Relaxed point defects in Co10GaB3 (Fm-3m)

Each is one defect in a periodic cell, named by the atoms that it adds and removes. Nearby atoms may have rearranged, and its site needn't be the most stable one. Unless it was free, the lattice is the bulk crystal's, which may come from another functional.

One interstitial C atom (B24CCo80Ga8, net moment 100.7 μB), relaxed in r2SCAN with the lattice free:
113
Lattice="0 10.3566 0 -10.3566 0 0 0 0 10.379" pbc="T T T"
Co -6.402 1.221 1.192
Co -3.953 1.221 1.192
Co -9.15 3.969 1.186
Co -1.205 3.969 1.186
Co -9.15 6.381 1.186
Co -1.205 6.381 1.186
Co -6.402 9.129 1.192
Co -3.953 9.129 1.192
Co 0.001 1.713 1.688
Co -5.178 3.422 1.715
Co -6.894 5.175 1.688
Co -3.461 5.175 1.688
Co -5.178 6.928 1.715
Co 0.001 8.637 1.688
Co -8.603 10.353 1.715
Co -1.752 10.353 1.715
C 0.001 5.175 2.221
B -5.178 10.353 2.242
Ga -7.778 2.597 2.549
Ga -2.577 2.597 2.549
Ga -7.778 7.753 2.549
Ga -2.577 7.753 2.549
B -5.178 5.175 2.885
B 0.001 10.353 2.885
Co -5.178 1.728 3.431
Co 0.001 3.447 3.353
Co -8.628 5.175 3.353
Co -1.727 5.175 3.353
Co 0.001 6.903 3.353
Co -5.178 8.622 3.431
Co -6.909 10.353 3.431
Co -3.446 10.353 3.431
Co -9.133 1.23 3.921
Co -1.223 1.23 3.921
Co -6.411 3.952 3.921
Co -3.944 3.952 3.921
Co -6.411 6.398 3.921
Co -3.944 6.398 3.921
Co -9.133 9.119 3.921
Co -1.223 9.119 3.921
Co -6.956 1.775 5.149
Co -3.399 1.775 5.149
B 0.001 2.279 5.149
B -5.178 2.914 5.143
B -7.46 5.175 5.149
B -2.895 5.175 5.149
B -5.178 7.436 5.143
B 0.001 8.071 5.149
Co -6.956 8.575 5.149
Co -3.399 8.575 5.149
B -8.095 10.353 5.143
B -2.26 10.353 5.143
Co -8.67 3.488 5.153
Co -1.686 3.488 5.153
Co -8.67 6.861 5.153
Co -1.686 6.861 5.153
B 0.001 5.175 6.1
Co -9.13 1.219 6.377
Co -1.225 1.219 6.377
Co -6.4 3.949 6.377
Co -3.955 3.949 6.377
Co -6.4 6.401 6.377
Co -3.955 6.401 6.377
Co -9.13 9.13 6.377
Co -1.225 9.13 6.377
Co -5.178 1.726 6.865
Co 0.001 3.363 6.949
Co -8.544 5.175 6.949
Co -1.811 5.175 6.949
Co 0.001 6.986 6.949
Co -5.178 8.623 6.865
Co -6.907 10.353 6.865
Co -3.448 10.353 6.865
B -5.178 5.175 7.419
B 0.001 10.353 7.419
Ga -7.786 2.605 7.733
Ga -2.569 2.605 7.733
Ga -7.786 7.744 7.733
Ga -2.569 7.744 7.733
B 0.001 5.175 8.025
B -5.178 10.353 8.061
Co 0.001 1.695 8.631
Co -5.178 3.416 8.59
Co -6.876 5.175 8.631
Co -3.479 5.175 8.631
Co -5.178 6.933 8.59
Co 0.001 8.654 8.631
Co -8.597 10.353 8.59
Co -1.758 10.353 8.59
Co -6.407 1.226 9.099
Co -3.948 1.226 9.099
Co -9.13 3.949 9.124
Co -1.225 3.949 9.124
Co -9.13 6.401 9.124
Co -1.225 6.401 9.124
Co -6.407 9.124 9.099
Co -3.948 9.124 9.099
Co -8.609 1.73 10.35
Co -1.746 1.73 10.35
B -5.178 2.253 10.338
B 0.001 2.898 10.342
Co -6.911 3.428 10.35
Co -3.444 3.428 10.35
B -8.08 5.175 10.342
B -2.276 5.175 10.342
Co -6.911 6.922 10.35
Co -3.444 6.922 10.35
B 0.001 7.451 10.342
B -5.178 8.097 10.338
Co -8.609 8.62 10.35
Co -1.746 8.62 10.35
B -7.434 10.353 10.338
B -2.921 10.353 10.338
